Relaxed crystal structures

AgBiTeSe (R3m), relaxed in HSE06:
{"group": "R3m", "cell": {"a": 4.292, "c": 20.421}, "sites": [["Ag", "3a", 0, 0, 0], ["Bi", "3a", 0, 0, 0.4881], ["Te", "3a", 0, 0, 0.2466], ["Se", "3a", 0, 0, 0.7401]]}

LiAgY2Te4 (P3m1), relaxed in HSE06:
{"group": "P3m1", "cell": {"a": 4.375, "c": 14.657}, "sites": [["Y", "1a", 0, 0, 0], ["Te", "1b", "1/3", "2/3", 0.1144], ["Ag", "1b", "1/3", "2/3", 0.2999], ["Te", "1c", "2/3", "1/3", 0.3922], ["Y", "1a", 0, 0, 0.515], ["Te", "1b", "1/3", "2/3", 0.6346], ["Li", "1a", 0, 0, 0.7642], ["Te", "1c", "2/3", "1/3", 0.8736]]}
